Relaxed crystal structures

Cs2TlAgBr6 (Fm-3m), relaxed in r2SCAN+rVV10:
{"group": "Fm-3m", "cell": {"a": 11.046}, "sites": [["Cs", "8c", 0.25, 0.25, 0.25], ["Tl", "4a", 0, 0, 0], ["Ag", "4b", 0.5, 0.5, 0.5], ["Br", "24e", 0.2521, 0, 0]]}

CsRb4Br5 (I4/mmm), relaxed in r2SCAN+rVV10:
{"group": "I4/mmm", "cell": {"a": 4.907, "c": 34.619}, "sites": [["Cs", "2a", 0, 0, 0], ["Rb", "4e", 0, 0, 0.2011], ["Rb", "4e", 0, 0, 0.3988], ["Br", "2b", 0, 0, 0.5], ["Br", "4e", 0, 0, 0.103], ["Br", "4e", 0, 0, 0.2998]]}

CsRb3Br6 (I4mm), relaxed in r2SCAN+rVV10:
{"group": "I4mm", "cell": {"a": 4.804, "c": 36.22}, "sites": [["Cs", "2a", 0, 0, 0], ["Rb", "2a", 0, 0, 0.2035], ["Rb", "2a", 0, 0, 0.6162], ["Rb", "2a", 0, 0, 0.8098], ["Br", "2a", 0, 0, 0.1095], ["Br", "2a", 0, 0, 0.2953], ["Br", "2a", 0, 0, 0.3764], ["Br", "2a", 0, 0, 0.4443], ["Br", "2a", 0, 0, 0.5253], ["Br", "2a", 0, 0, 0.7118]]}

CsRb2K2Br5 (Immm), relaxed in r2SCAN+rVV10:
{"group": "Immm", "cell": {"a": 4.763, "b": 6.851, "c": 24.217}, "sites": [["Cs", "2a", 0, 0, 0], ["K", "4i", 0, 0, 0.2038], ["Rb", "4i", 0, 0, 0.3963], ["Br", "2d", 0.5, 0, 0.5], ["Br", "4j", 0.5, 0, 0.1106], ["Br", "4j", 0.5, 0, 0.2964]]}

CsRb2AuBr4 (I4/mmm), relaxed in r2SCAN+rVV10:
{"group": "I4/mmm", "cell": {"a": 6.948, "c": 12.841}, "sites": [["Cs", "2a", 0, 0, 0], ["Au", "2b", 0, 0, 0.5], ["Rb", "4d", 0, 0.5, 0.25], ["Br", "4c", 0, 0.5, 0], ["Br", "4e", 0, 0, 0.3054]]}

CsRb2Tl2Br5 (Immm), relaxed in r2SCAN+rVV10:
{"group": "Immm", "cell": {"a": 4.805, "b": 6.845, "c": 24.195}, "sites": [["Cs", "2a", 0, 0, 0], ["Tl", "4i", 0, 0, 0.204], ["Rb", "4i", 0, 0, 0.3968], ["Br", "2d", 0.5, 0, 0.5], ["Br", "4j", 0.5, 0, 0.1094], ["Br", "4j", 0.5, 0, 0.2986]]}

CsRb2K2Br5 (Immm), relaxed in r2SCAN:
{"group": "Immm", "cell": {"a": 4.823, "b": 6.931, "c": 24.466}, "sites": [["Cs", "2a", 0, 0, 0], ["K", "4i", 0, 0, 0.2037], ["Rb", "4i", 0, 0, 0.396], ["Br", "2d", 0.5, 0, 0.5], ["Br", "4j", 0.5, 0, 0.1105], ["Br", "4j", 0.5, 0, 0.2962]]}
